Relaxed structures from a DFT study of an O vacancy near the interface of Al2O3 on As-terminated In0.5Ga0.5As(001)

They can include metastable forms and reference structures, such as a clean host or a free molecule. Learned potentials proposed many of the starting structures, and made any amorphous part.

A reaction's end (Al58As56Ga24H4In24O80), relaxed in HSE06:
246
Lattice="11.849 0 0 0 11.7451 0 -0.5169 -0.4714 31.2563" pbc="T T T"
As 0.936 0.727 0.217
As 7.955 2.076 0.237
As 4.152 4.709 0.193
As 8.121 7.735 0.268
As 10.652 4.809 0.392
H 5.252 5.739 0.397
As 0.657 6.479 0.494
As 3.463 9.324 0.626
As 9.598 9.683 0.652
In 11.811 2.739 1.565
In 5.789 8.716 1.556
Ga 2.657 11.452 1.596
Ga 8.526 -0.005 1.749
In 5.716 2.927 1.677
Ga 2.626 5.701 1.893
Ga 9.007 5.913 1.855
In 11.69 8.588 1.885
As 4.114 1.285 3.013
As 10.094 1.37 3.112
As 7.383 4.392 3.11
As 4.191 7.176 3.177
As 7.252 10.159 3.21
As 1.417 4.103 3.296
As 1.395 10.113 3.296
As 10.14 7.26 3.512
Ga 8.691 2.809 4.582
In 5.657 11.644 4.648
Ga 2.847 2.703 4.678
In 5.715 5.698 4.691
Ga 2.807 8.618 4.676
In 11.591 11.594 4.67
In 11.72 5.624 4.782
Ga 8.652 8.727 4.771
As 1.419 1.268 6.133
As 7.322 1.338 6.088
As 4.132 10.127 6.149
As 4.175 4.18 6.168
As 10.03 4.205 6.167
As 1.451 7.162 6.175
As 7.284 7.2 6.168
As 10.046 10.155 6.208
Ga 8.669 -0.116 7.611
In 11.674 2.748 7.607
Ga 2.793 5.672 7.61
Ga 8.673 5.723 7.614
In 11.665 8.63 7.628
Ga 2.76 11.558 7.635
In 5.763 2.744 7.657
In 5.716 8.672 7.654
As 4.148 1.27 9.113
As 10.065 1.301 9.08
As 1.404 4.236 9.08
As 7.323 4.259 9.113
As 4.134 7.145 9.08
As 10.047 7.172 9.099
As 1.403 10.096 9.115
As 7.328 10.151 9.097
Ga 2.774 2.767 10.544
Ga 8.718 2.781 10.537
In 5.693 5.698 10.592
In 11.623 5.668 10.561
Ga 2.765 8.582 10.557
Ga 8.687 8.675 10.568
In 5.75 11.574 10.621
In 11.648 11.578 10.566
As 1.377 1.345 12.01
As 7.362 1.361 12.04
As 1.363 7.128 12.024
As 7.291 7.194 12.019
As 4.178 10.011 12.012
As 4.124 4.196 12.075
As 10.074 4.171 12.064
As 10.072 10.129 12.06
Ga 2.787 -0.195 13.325
Ga 8.641 5.672 13.411
Ga 8.754 -0.065 13.515
Ga 2.671 5.624 13.505
In -0.192 8.619 13.515
In -0.177 2.747 13.622
In 5.79 2.792 13.574
In 5.742 8.598 13.618
As 4.141 1.199 14.818
As 1.417 10.207 14.837
As 9.965 7.104 14.868
As 7.393 10.223 14.928
As 4.011 7.063 14.963
As 7.312 4.37 15.068
As 10.121 1.302 15.174
As 1.367 4.211 15.165
Ga 8.779 8.723 16.325
Ga 2.832 8.806 16.289
Ga 2.758 2.474 16.422
In 5.612 11.492 16.415
Ga 8.711 2.911 16.509
In 11.483 5.743 16.497
In 5.5 5.631 16.594
In -0.093 11.473 16.635
As 0.717 7.932 17.504
As 6.564 7.88 17.548
H 8.417 0.303 17.768
As 2.121 0.531 17.807
As 7.306 1.337 17.791
As 4.557 3.438 17.783
As 10.625 9.425 17.931
As 4.647 9.53 17.882
As 9.913 4.526 18.261
H 1.04 7.638 18.953
Al 3.014 3.992 19.445
O 9.642 -0.185 19.737
O 1.416 4.705 19.744
Al -0.176 3.81 19.863
Al 6.919 8.003 19.929
O 0.007 2.022 19.961
Al 8.349 5.7 19.967
Al 1.565 1.092 20.086
O 6.952 9.747 20.135
Al 7.481 1.798 20.212
O 4.544 0.407 20.315
O 8.65 7.498 20.433
Al 10.423 1.107 20.509
O 9.149 2.382 20.527
O 3.862 5.211 20.519
Al 8.362 10.757 20.516
Al 4.51 2.026 20.737
O 2.746 2.533 20.659
O 6.111 2.846 20.706
Al 5.605 5.733 20.74
Al 5.66 10.914 20.667
O 7.161 0.235 21.005
Al 2.177 5.88 21.036
O 5.519 7.524 21.039
O 1.115 -0.083 21.279
O 2.67 7.564 21.394
O 11.148 3.926 21.589
O 8.718 4.994 21.594
O 0.433 6.423 21.583
Al 9.818 8.265 21.647
O -0.321 8.907 21.834
O 9.127 9.904 21.862
Al 9.342 3.378 22.016
Al 4.196 8.324 21.983
O 4.774 10.057 22.009
O 10.506 0.779 22.281
O 6.242 5.175 22.396
Al 1.098 7.89 22.366
Al 0.628 10.43 22.357
O 4.427 2.687 22.487
Al 6.184 3.378 22.46
O 2.02 4.795 22.485
O 7.8 2.592 22.642
Al 0.22 5.029 22.619
Al 2.725 3.222 22.721
Al 7.916 5.934 22.913
O 9.284 7.193 22.982
O 1.915 9.436 23.02
Al 9.726 10.862 23.227
Al 11.421 1.883 23.329
O 1.246 2.466 23.294
Al 4.799 11 23.582
O 5.897 0.769 23.746
O 10.112 3.039 23.667
O 4.128 7.755 23.694
O 11.4 10.75 23.815
O 8.47 0.048 24.01
Al 7.475 1.512 24.003
O 3.545 0.536 24.107
O 1.26 7.319 24.062
O 7.096 7.088 24.23
O 6.124 3.177 24.308
O -0.384 5.203 24.308
Al 4.644 1.964 24.425
O 8.324 4.892 24.382
O 6.133 10.033 24.373
Al 2.588 8.597 24.535
O 9.045 9.466 24.508
O 3.234 3.315 24.602
Al 8.812 7.742 24.616
Al 5.398 7.202 24.774
O 3.769 9.991 24.837
Al 9.972 4.328 24.891
O -0.01 1.421 24.993
Al 7.711 10.476 24.958
Al 6.687 4.654 25.096
Al 1.543 2.412 25.194
O 5.119 5.499 25.256
Al 0.835 6.122 25.305
Al -0.121 -0.26 25.387
Al 3.028 -0.275 25.66
O 7.904 1.689 25.798
Al 3.606 4.629 25.796
O 2.487 5.919 25.929
O 9.589 7.009 25.949
O 1.362 10.762 25.924
Al 5.321 9.86 25.988
O 1 3.696 26.231
O 2.47 1.321 26.27
O 4.948 1.991 26.25
O 5.327 8.103 26.307
O 2.235 8.455 26.292
O 9.868 3.479 26.437
O 10.337 0.072 26.476
Al 9.529 1.692 26.592
O 7.116 10.259 26.592
O 6.824 4.117 26.744
Al 6.561 2.355 26.75
O 0.314 6.73 26.893
O 4.419 11.124 26.868
Al 10.604 7.567 27.238
O 11.156 9.269 27.259
Al 1.147 9.571 27.324
O 3.521 3.871 27.439
Al 3.509 2.051 27.524
Al 2.161 7.005 27.455
Al 1.118 3.667 27.965
Al 5.214 7.629 28.04
Al 10.642 10.846 27.98
O 3.84 6.54 28.241
Al 9.701 3.726 28.294
Al 6.764 4.863 28.341
Al 7.702 10.031 28.254
O 6.906 2.038 28.414
O 9.382 1.953 28.359
O 6.596 6.596 28.421
O 8.411 8.479 28.385
O 0.482 11.141 28.365
O 1.866 2.141 28.608
O 1.796 8.466 28.636
Al 4.762 11.234 28.631
O 11.364 4.113 28.667
O 8.472 4.931 28.749
O 1.693 5.297 28.696
O 9.06 11.132 28.703
O 10.356 6.767 28.824
O 4.718 9.17 28.772
O 4.465 1.351 28.885
Al 3.62 4.902 28.962
O 6.557 11.187 28.999
Al 8.45 6.872 29.095
Al 8.005 0.82 29.192
O 5.434 4.111 29.207
O 2.996 11.051 29.188
Al 1.569 0.469 29.343
Al -0.073 5.737 29.337
Al 3.076 9.287 29.575
Al 5.677 2.368 29.686
H 9.493 9.428 30.478

A reaction's end (Al58As56Ga24H6In24O80), relaxed in r2SCAN:
248
Lattice="11.849 0 0 0 11.7451 0 -0.5169 -0.4714 31.2563" pbc="T T T"
As 0.933 0.725 0.218
As 4.131 4.693 0.199
As 7.953 2.073 0.251
As 8.115 7.726 0.257
As 10.631 4.796 0.398
H 5.238 5.712 0.421
As 0.651 6.468 0.503
As 3.463 9.33 0.627
As 9.597 9.684 0.649
In 11.791 2.726 1.572
In 5.782 8.697 1.562
Ga 2.639 11.439 1.606
In 5.71 2.912 1.687
Ga 8.516 -0.016 1.752
Ga 2.611 5.681 1.904
Ga 8.993 5.908 1.856
In 11.678 8.576 1.896
As 4.095 1.271 3.015
As 10.076 1.355 3.121
As 7.374 4.387 3.118
As 4.172 7.159 3.184
As 7.246 10.145 3.215
As 1.407 4.082 3.303
As 1.384 10.101 3.307
As 10.12 7.248 3.519
Ga 8.675 2.796 4.583
In 5.642 11.628 4.647
Ga 2.834 2.684 4.681
In 5.697 5.682 4.698
Ga 2.794 8.602 4.68
In 11.573 11.579 4.678
In 11.704 5.605 4.783
Ga 8.636 8.712 4.775
As 1.41 1.251 6.134
As 7.311 1.321 6.085
As 4.115 10.109 6.149
As 4.155 4.16 6.169
As 10.01 4.187 6.167
As 1.442 7.143 6.172
As 7.271 7.185 6.17
As 10.025 10.137 6.211
In 11.659 2.729 7.606
Ga 2.777 5.652 7.607
Ga 8.654 5.703 7.609
In 11.65 8.608 7.624
Ga 2.745 11.537 7.631
Ga 8.652 11.611 7.609
In 5.748 2.724 7.653
In 5.7 8.655 7.656
As 4.13 1.249 9.103
As 10.044 1.28 9.075
As 1.394 4.216 9.076
As 7.311 4.239 9.105
As 4.114 7.121 9.075
As 10.025 7.15 9.09
As 1.392 10.074 9.107
As 7.317 10.133 9.095
Ga 2.763 2.744 10.532
Ga 8.698 2.759 10.527
Ga 2.747 8.558 10.545
In 11.601 5.645 10.551
In 5.679 5.677 10.587
Ga 8.671 8.649 10.56
In 5.733 11.557 10.615
In 11.632 11.555 10.555
As 1.372 1.32 11.992
As 7.35 1.341 12.032
As 10.049 4.147 12.05
As 1.345 7.106 12.008
As 7.284 7.165 12.013
As 4.156 9.989 11.993
As 10.055 10.102 12.046
As 4.111 4.168 12.065
Ga 2.772 11.523 13.309
Ga 8.628 5.642 13.412
Ga 8.738 -0.095 13.495
Ga 2.652 5.597 13.477
In -0.208 8.595 13.507
In -0.192 2.723 13.591
In 5.779 2.769 13.576
In 5.731 8.584 13.596
As 4.119 1.169 14.802
As 1.401 10.19 14.824
As 3.975 7.06 14.92
As 9.948 7.079 14.86
As 7.386 10.199 14.913
As 10.121 1.263 15.141
As 1.353 4.183 15.131
As 7.313 4.336 15.075
Ga 8.756 8.691 16.322
Ga 2.82 8.795 16.274
Ga 2.702 2.425 16.39
In 5.598 11.464 16.402
Ga 8.734 2.855 16.493
In 5.461 5.633 16.538
In 11.495 5.726 16.475
In -0.118 11.439 16.635
As 0.722 7.911 17.505
As 6.557 7.852 17.552
H 8.402 0.195 17.745
As 4.461 3.452 17.718
As 2.09 0.51 17.806
As 7.336 1.269 17.779
As 10.603 9.39 17.934
As 4.62 9.51 17.878
As 9.952 4.537 18.262
H 6.701 3.941 18.427
H 7.427 4.143 18.452
H 1.045 7.613 18.955
Al 3.021 4.017 19.446
O 9.666 -0.18 19.74
O 1.425 4.732 19.758
Al -0.161 3.832 19.867
Al 6.932 7.996 19.936
O 0.019 2.043 19.965
Al 8.392 5.752 19.985
Al 1.576 1.114 20.08
O 6.963 9.751 20.123
Al 7.489 1.795 20.2
O 4.564 0.414 20.304
O 8.696 7.538 20.432
Al 10.433 1.126 20.504
O 9.151 2.396 20.523
O 3.877 5.232 20.524
Al 8.381 10.755 20.511
O 2.756 2.547 20.634
Al 4.511 2.03 20.745
O 6.117 2.845 20.702
Al 5.682 10.924 20.676
Al 5.61 5.784 20.776
O 7.184 0.24 21.017
Al 2.183 5.905 21.039
O 5.519 7.567 21.065
O 1.147 -0.05 21.293
O 2.675 7.586 21.402
O 11.156 3.942 21.595
O 8.728 5.016 21.602
O 0.43 6.452 21.591
Al 9.853 8.287 21.656
O -0.293 8.945 21.838
O 9.14 9.919 21.872
Al 9.348 3.393 22.017
Al 4.192 8.358 22
O 4.784 10.085 22.02
O 10.515 0.8 22.281
O 6.245 5.194 22.413
Al 1.109 7.915 22.377
Al 0.663 10.459 22.369
O 4.427 2.707 22.488
Al 6.189 3.394 22.457
O 2.025 4.822 22.494
O 7.808 2.615 22.646
Al 0.218 5.055 22.624
Al 2.733 3.254 22.752
Al 7.928 5.961 22.924
O 9.318 7.207 22.99
O 1.949 9.459 23.03
Al 9.75 10.897 23.217
Al 11.425 1.903 23.341
O 1.254 2.483 23.31
Al 4.816 11.022 23.59
O 5.908 0.791 23.74
O 10.115 3.059 23.678
O 4.136 7.77 23.707
O 11.423 10.776 23.816
O 8.49 0.072 24.011
Al 7.489 1.53 24.006
O 3.551 0.558 24.116
O 1.264 7.349 24.077
O 7.115 7.132 24.219
O 6.125 3.194 24.309
O -0.377 5.222 24.314
Al 4.655 1.983 24.432
O 8.326 4.912 24.392
O 6.159 10.058 24.378
O 9.081 9.488 24.525
O 3.245 3.338 24.617
Al 8.838 7.765 24.622
Al 2.607 8.616 24.552
Al 5.421 7.227 24.778
O 3.791 10.011 24.848
Al 9.977 4.354 24.904
O -0.017 1.441 25.014
Al 7.741 10.496 24.967
Al 6.697 4.658 25.112
Al 1.542 2.428 25.212
O 5.142 5.524 25.27
Al 0.843 6.137 25.311
Al -0.115 -0.249 25.397
Al 3.038 -0.259 25.671
O 7.914 1.702 25.806
Al 3.628 4.654 25.808
O 2.498 5.935 25.934
O 1.374 10.773 25.926
O 9.598 7.005 25.956
Al 5.344 9.886 25.996
O 0.998 3.716 26.245
O 2.475 1.338 26.284
O 4.96 1.998 26.26
O 5.348 8.127 26.314
O 2.263 8.472 26.313
O 9.877 3.497 26.448
O 10.334 0.07 26.482
Al 9.547 1.704 26.594
O 7.137 10.288 26.602
Al 6.574 2.353 26.772
O 6.833 4.117 26.758
O 0.324 6.746 26.9
O 4.431 11.143 26.883
Al 10.612 7.579 27.245
O 11.167 9.279 27.264
Al 1.161 9.585 27.334
O 3.537 3.886 27.449
Al 3.521 2.066 27.537
Al 2.171 7.014 27.47
Al 1.122 3.682 27.981
Al 5.229 7.646 28.045
Al 10.649 10.854 27.991
O 3.857 6.554 28.247
Al 9.712 3.735 28.305
Al 7.716 10.042 28.266
O 6.918 2.05 28.439
O 9.398 1.959 28.366
Al 6.775 4.873 28.35
O 6.612 6.608 28.416
O 8.431 8.487 28.376
O 0.494 11.16 28.364
O 1.874 2.158 28.624
Al 4.772 11.245 28.649
O 11.373 4.128 28.687
O 1.704 5.322 28.699
O 1.794 8.474 28.653
O 9.074 11.139 28.728
O 8.484 4.941 28.758
O 10.369 6.781 28.835
O 4.725 9.184 28.783
O 4.474 1.365 28.9
Al 3.638 4.917 28.976
O 6.567 11.196 29.014
Al 8.462 6.879 29.096
Al 8.021 0.83 29.211
O 5.444 4.128 29.224
O 3 11.062 29.198
Al -0.06 5.756 29.348
Al 1.574 0.483 29.353
Al 3.08 9.296 29.585
Al 5.684 2.382 29.711
H 9.511 9.419 30.478

A reaction's end (Al58As56Ga24H6In24O80), relaxed in r2SCAN:
248
Lattice="11.849 0 0 0 11.7451 0 -0.5169 -0.4714 31.2563" pbc="T T T"
As 0.942 0.735 0.237
As 7.942 2.083 0.227
As 4.14 4.706 0.196
As 8.127 7.739 0.267
As 10.66 4.83 0.403
H 5.249 5.73 0.384
As 0.68 6.501 0.495
As 3.491 9.358 0.638
As 9.617 9.699 0.641
In 11.819 2.756 1.575
In 5.81 8.719 1.567
Ga 2.668 11.468 1.614
Ga 8.539 0.005 1.745
In 5.736 2.94 1.687
Ga 2.638 5.71 1.904
Ga 9.022 5.932 1.867
In 11.708 8.606 1.893
As 4.13 1.297 3.022
As 10.103 1.38 3.116
As 7.407 4.41 3.121
As 4.207 7.181 3.186
As 7.282 10.167 3.218
As 1.443 4.108 3.305
As 1.417 10.125 3.313
As 10.159 7.275 3.523
Ga 8.714 2.822 4.587
Ga 2.876 2.715 4.687
In 5.74 5.712 4.704
Ga 2.836 8.63 4.683
In 11.611 11.612 4.679
In 5.687 11.658 4.651
In 11.749 5.637 4.787
Ga 8.68 8.741 4.782
As 1.456 1.278 6.138
As 7.358 1.347 6.093
As 4.204 4.186 6.178
As 10.06 4.212 6.167
As 1.492 7.169 6.18
As 7.321 7.211 6.178
As 4.164 10.135 6.15
As 10.074 10.165 6.218
Ga 8.707 -0.103 7.619
In 11.713 2.761 7.612
Ga 2.833 5.683 7.617
Ga 8.716 5.731 7.614
In 11.706 8.639 7.632
Ga 2.8 11.565 7.634
In 5.803 2.754 7.663
In 5.755 8.688 7.662
As 4.19 1.271 9.112
As 10.105 1.309 9.085
As 1.453 4.244 9.084
As 7.382 4.263 9.11
As 4.177 7.153 9.085
As 10.088 7.177 9.101
As 1.456 10.101 9.114
As 7.375 10.163 9.104
Ga 2.829 2.773 10.537
Ga 8.769 2.789 10.545
In 5.797 -0.16 10.633
In 5.763 5.714 10.584
In 11.67 5.676 10.566
Ga 2.817 8.593 10.56
Ga 8.738 8.686 10.568
In -0.148 11.584 10.561
As 1.441 1.348 11.999
As 7.422 1.366 12.05
As 4.202 4.196 12.05
As 1.423 7.135 12.019
As 7.359 7.203 12.023
As 4.228 10.016 12.022
As 10.12 4.178 12.072
As 10.125 10.135 12.055
Ga 2.84 -0.185 13.327
Ga 8.707 5.691 13.428
Ga 8.818 -0.061 13.516
Ga 2.767 5.63 13.463
In -0.141 8.622 13.513
In -0.116 2.743 13.611
In 5.856 2.809 13.586
In 5.805 8.601 13.626
As 4.205 1.201 14.817
As 1.47 10.215 14.833
As 10.049 7.094 14.895
As 7.487 10.207 14.934
As 4.074 7.057 14.96
As 1.505 4.188 15.09
As 7.383 4.387 15.08
As 10.177 1.309 15.171
Ga 2.907 8.821 16.268
In 5.703 -0.248 16.393
Ga 2.833 2.466 16.431
In -0.136 5.748 16.419
Ga 8.856 8.707 16.366
Ga 8.817 2.959 16.517
In 5.581 5.647 16.618
In -0.052 11.468 16.642
As 0.835 7.943 17.513
As 6.627 7.892 17.581
H 8.462 0.347 17.764
As 2.151 0.539 17.812
As 7.362 1.39 17.751
As 4.549 3.489 17.837
As 4.695 9.557 17.876
As 10.706 9.4 17.983
As 10.201 4.509 18.14
H 1.176 7.611 18.953
H 7.506 4.776 19.081
Al 2.961 4.002 19.46
O 9.597 -0.265 19.741
O 1.361 4.695 19.768
Al 8.655 5.572 19.836
Al -0.164 3.713 19.851
H 6.398 6.093 19.86
O -0.006 1.93 19.976
Al 6.778 7.928 19.994
Al 1.578 1.049 20.094
Al 7.447 1.804 20.163
O 6.873 9.684 20.209
O 4.486 0.423 20.28
O 8.553 7.365 20.431
Al 10.387 1.036 20.495
O 9.134 2.333 20.508
Al 8.288 10.714 20.521
O 3.721 5.22 20.604
Al 4.477 2.044 20.707
O 2.695 2.538 20.667
O 6.086 2.832 20.701
Al 5.584 10.909 20.654
O 7.106 0.23 20.951
Al 5.288 5.903 20.999
Al 2.032 5.874 21.054
O 5.342 7.655 21.21
O 1.153 -0.126 21.295
O 2.539 7.548 21.419
O 11.116 3.858 21.572
O 8.704 4.954 21.551
O 0.295 6.403 21.625
Al 9.771 8.219 21.618
O 11.478 8.906 21.85
O 9.065 9.847 21.858
Al 9.312 3.332 21.995
O 4.652 10.144 22.03
Al 3.972 8.457 22.071
O 10.488 0.713 22.271
Al 6.155 3.371 22.437
O 6.21 5.188 22.373
Al 0.997 7.859 22.418
Al 0.619 10.41 22.368
O 4.386 2.71 22.472
O 1.922 4.79 22.515
O 7.77 2.582 22.635
Al 0.124 4.981 22.634
Al 2.671 3.22 22.71
Al 7.913 5.915 22.864
O 9.264 7.166 22.976
O 1.924 9.402 23.016
Al 9.704 10.808 23.216
Al 11.386 1.837 23.324
O 1.208 2.432 23.294
Al 4.756 11.039 23.598
O 5.864 0.79 23.742
O 10.077 2.999 23.659
O 4.027 7.755 23.741
O 11.384 10.713 23.827
O 8.445 0.021 23.987
Al 7.461 1.491 23.988
O 3.505 0.564 24.127
O 1.158 7.343 24.124
O 7.054 7.068 24.217
O 6.079 3.21 24.287
O 8.292 4.878 24.345
O 11.397 5.181 24.319
Al 4.61 1.997 24.419
O 6.093 10.042 24.366
O 9.015 9.438 24.507
O 3.187 3.326 24.6
Al 8.775 7.713 24.616
Al 2.53 8.592 24.594
Al 5.352 7.217 24.77
Al 9.918 4.293 24.883
O 3.724 10.004 24.854
O -0.055 1.403 25.006
Al 7.682 10.459 24.952
Al 6.653 4.68 25.081
Al 1.499 2.409 25.196
O 5.076 5.513 25.253
Al 0.773 6.083 25.333
Al -0.16 -0.283 25.398
Al 2.99 -0.262 25.677
O 7.874 1.682 25.782
Al 3.568 4.64 25.793
O 2.442 5.925 25.934
O 1.331 10.753 25.94
O 9.539 6.987 25.963
Al 5.286 9.872 25.991
O 4.916 2.012 26.247
O 0.95 3.71 26.224
O 2.425 1.331 26.288
O 5.302 8.114 26.306
O 2.214 8.457 26.348
O 9.83 3.464 26.435
O 10.286 0.041 26.474
Al 9.501 1.673 26.587
O 7.087 10.264 26.59
Al 6.537 2.361 26.74
O 6.808 4.126 26.726
O 0.266 6.716 26.918
O 4.395 11.146 26.874
Al 10.557 7.563 27.25
O 11.125 9.261 27.271
O 3.478 3.877 27.439
Al 1.117 9.573 27.362
Al 3.481 2.059 27.53
Al 2.117 6.991 27.487
Al 1.086 3.675 27.965
Al 5.187 7.633 28.039
Al 10.601 10.835 27.992
O 3.816 6.542 28.245
Al 9.672 3.716 28.29
Al 6.742 4.866 28.328
Al 7.668 10.027 28.256
O 9.36 1.939 28.358
O 6.879 2.039 28.405
O 6.573 6.6 28.418
O 8.392 8.476 28.371
O 0.44 11.149 28.377
O 1.831 2.152 28.618
Al 4.73 11.239 28.64
O 11.332 4.118 28.668
O 1.664 5.31 28.695
O 1.747 8.456 28.681
O 9.025 11.125 28.719
O 8.446 4.92 28.754
O 10.32 6.77 28.844
O 4.685 9.175 28.768
O 4.434 1.357 28.894
Al 3.603 4.904 28.969
O 6.524 11.187 29.003
Al 8.423 6.871 29.101
Al 7.976 0.82 29.193
O 5.408 4.113 29.191
O 2.954 11.049 29.176
Al 1.535 0.477 29.35
Al -0.107 5.742 29.347
Al 3.047 9.287 29.586
Al 5.656 2.373 29.689
H 9.531 9.421 30.468

A reaction's end (Al58As56Ga24H6In24O80), relaxed in r2SCAN:
248
Lattice="11.849 0 0 0 11.7451 0 -0.5169 -0.4714 31.2563" pbc="T T T"
As 0.933 0.726 0.216
As 7.95 2.073 0.246
As 4.132 4.694 0.196
As 8.116 7.726 0.255
As 10.633 4.801 0.397
H 5.238 5.715 0.415
As 0.654 6.472 0.502
As 3.465 9.333 0.625
As 9.598 9.685 0.646
In 11.794 2.73 1.569
In 5.784 8.7 1.559
Ga 2.642 11.442 1.603
Ga 8.517 -0.013 1.75
In 5.712 2.916 1.685
Ga 2.614 5.684 1.903
Ga 8.995 5.911 1.856
In 11.681 8.581 1.894
As 4.098 1.274 3.014
As 10.078 1.358 3.118
As 7.377 4.39 3.117
As 4.175 7.162 3.182
As 7.248 10.147 3.213
As 1.41 4.085 3.302
As 1.388 10.105 3.306
As 10.124 7.252 3.518
Ga 8.678 2.799 4.582
In 5.645 11.631 4.646
Ga 2.837 2.688 4.68
In 5.7 5.686 4.697
Ga 2.797 8.605 4.679
In 11.576 11.584 4.676
In 11.707 5.609 4.782
Ga 8.639 8.715 4.774
As 1.413 1.255 6.134
As 7.314 1.324 6.085
As 4.118 10.112 6.148
As 4.159 4.163 6.168
As 10.013 4.19 6.166
As 1.445 7.147 6.172
As 7.274 7.189 6.17
As 10.029 10.141 6.21
In 11.663 2.733 7.606
Ga 2.78 5.656 7.606
Ga 8.658 5.706 7.609
In 11.653 8.612 7.624
Ga 2.748 11.54 7.63
Ga 8.656 11.615 7.608
In 5.752 2.727 7.653
In 5.704 8.658 7.655
As 4.133 1.252 9.104
As 10.047 1.284 9.074
As 1.398 4.22 9.076
As 7.314 4.243 9.105
As 4.118 7.125 9.075
As 10.029 7.154 9.09
As 1.396 10.078 9.107
As 7.32 10.137 9.094
Ga 2.766 2.747 10.533
Ga 8.702 2.763 10.527
Ga 2.752 8.562 10.546
In 11.606 5.649 10.551
In 5.683 5.681 10.587
Ga 8.675 8.655 10.56
In 5.737 11.559 10.616
In 11.635 11.559 10.555
As 1.374 1.324 11.993
As 7.353 1.344 12.033
As 1.35 7.109 12.008
As 7.287 7.171 12.013
As 4.16 9.991 11.996
As 10.058 10.108 12.047
As 4.114 4.172 12.065
As 10.052 4.152 12.05
Ga 2.775 11.527 13.311
Ga 8.632 5.649 13.411
Ga 8.74 -0.09 13.497
Ga 2.657 5.6 13.479
In -0.204 8.6 13.506
In -0.19 2.727 13.593
In 5.781 2.771 13.577
In 5.733 8.584 13.6
As 4.118 1.174 14.806
As 1.405 10.192 14.824
As 3.982 7.055 14.928
As 9.954 7.082 14.86
As 7.391 10.201 14.915
As 10.121 1.269 15.146
As 1.357 4.186 15.131
As 7.316 4.343 15.072
Ga 8.761 8.691 16.324
Ga 2.823 8.795 16.274
Ga 2.706 2.435 16.4
In 5.599 11.465 16.399
Ga 8.743 2.875 16.492
In 5.463 5.618 16.55
In 11.502 5.73 16.475
In -0.115 11.441 16.636
As 6.56 7.848 17.548
As 0.727 7.915 17.505
H 8.416 0.236 17.746
As 4.474 3.434 17.729
As 2.092 0.511 17.807
As 7.326 1.288 17.778
As 10.607 9.392 17.937
As 4.625 9.51 17.877
H 7.216 3.852 18.34
As 9.957 4.541 18.255
H 6.946 4.373 18.818
H 1.053 7.617 18.955
Al 3.017 4.013 19.439
O 9.658 -0.18 19.734
O 1.423 4.73 19.752
Al -0.163 3.83 19.859
Al 6.931 7.996 19.93
O 0.015 2.04 19.961
Al 8.409 5.749 19.97
Al 1.572 1.112 20.079
O 6.96 9.749 20.121
Al 7.483 1.796 20.202
O 4.559 0.413 20.303
O 8.693 7.534 20.428
Al 10.428 1.124 20.499
O 9.147 2.396 20.517
O 3.872 5.229 20.52
Al 8.377 10.754 20.508
O 2.749 2.546 20.638
Al 4.506 2.031 20.736
O 6.112 2.842 20.704
Al 5.677 10.923 20.671
Al 5.6 5.78 20.774
O 7.18 0.238 21.014
Al 2.178 5.902 21.033
O 5.519 7.563 21.06
O 1.143 -0.053 21.292
O 2.673 7.583 21.398
O 11.15 3.942 21.587
O 8.722 5.014 21.591
O 0.426 6.45 21.586
Al 9.851 8.285 21.652
O -0.296 8.943 21.836
O 9.138 9.916 21.867
Al 9.345 3.392 22.011
Al 4.19 8.355 21.995
O 4.781 10.081 22.015
O 10.509 0.797 22.277
O 6.242 5.192 22.405
Al 1.107 7.912 22.374
Al 0.661 10.456 22.367
O 4.422 2.704 22.485
Al 6.183 3.391 22.455
O 2.02 4.819 22.489
O 7.805 2.612 22.641
Al 0.214 5.053 22.618
Al 2.727 3.248 22.742
Al 7.925 5.959 22.916
O 9.316 7.204 22.985
O 1.946 9.455 23.028
Al 9.747 10.895 23.213
Al 11.42 1.899 23.337
O 1.249 2.479 23.305
Al 4.812 11.02 23.585
O 5.904 0.788 23.738
O 10.111 3.057 23.671
O 4.134 7.767 23.702
O 11.42 10.775 23.813
O 8.487 0.069 24.007
Al 7.486 1.527 24.001
O 3.547 0.555 24.111
O 1.263 7.344 24.073
O 7.112 7.129 24.213
O 6.122 3.192 24.305
O -0.381 5.22 24.308
Al 4.65 1.981 24.427
O 8.323 4.91 24.384
O 6.156 10.055 24.374
Al 2.604 8.613 24.549
O 9.078 9.485 24.519
O 3.24 3.336 24.612
Al 8.835 7.761 24.617
Al 5.418 7.225 24.774
O 3.788 10.008 24.844
Al 9.973 4.351 24.898
O -0.022 1.44 25.012
Al 7.738 10.493 24.963
Al 6.696 4.656 25.108
Al 1.539 2.428 25.207
O 5.14 5.521 25.265
Al 0.842 6.13 25.307
Al -0.118 -0.25 25.394
Al 3.035 -0.261 25.666
O 7.911 1.7 25.801
Al 3.625 4.651 25.803
O 2.498 5.934 25.93
O 1.371 10.771 25.923
O 9.594 7.001 25.951
Al 5.34 9.883 25.992
O 0.994 3.717 26.239
O 2.471 1.336 26.279
O 4.956 1.998 26.255
O 5.346 8.125 26.309
O 2.26 8.47 26.31
O 9.874 3.495 26.442
O 10.33 0.067 26.478
Al 9.544 1.701 26.589
O 7.134 10.285 26.598
Al 6.57 2.351 26.767
O 6.831 4.115 26.753
O 0.321 6.743 26.894
O 4.429 11.142 26.877
Al 10.61 7.575 27.24
O 11.164 9.276 27.26
Al 1.158 9.583 27.33
O 3.532 3.884 27.444
Al 3.517 2.064 27.532
Al 2.168 7.012 27.466
Al 1.119 3.681 27.976
Al 5.226 7.644 28.041
Al 10.645 10.85 27.987
O 3.854 6.552 28.243
Al 9.709 3.733 28.299
Al 6.772 4.871 28.346
Al 7.712 10.04 28.263
O 6.914 2.047 28.434
O 9.395 1.957 28.361
O 6.609 6.606 28.413
O 8.426 8.485 28.374
O 0.489 11.157 28.361
O 1.87 2.156 28.618
O 1.791 8.471 28.65
Al 4.768 11.243 28.645
O 11.37 4.126 28.682
O 1.7 5.32 28.696
O 9.07 11.137 28.724
O 8.482 4.938 28.755
O 10.366 6.778 28.831
O 4.722 9.182 28.778
O 4.47 1.363 28.895
Al 3.634 4.915 28.972
O 6.563 11.194 29.01
Al 8.459 6.877 29.092
Al 8.018 0.829 29.207
O 5.44 4.125 29.219
O 2.996 11.061 29.191
Al 1.571 0.481 29.349
Al -0.064 5.753 29.347
Al 3.077 9.295 29.581
Al 5.681 2.38 29.706
H 9.513 9.421 30.476
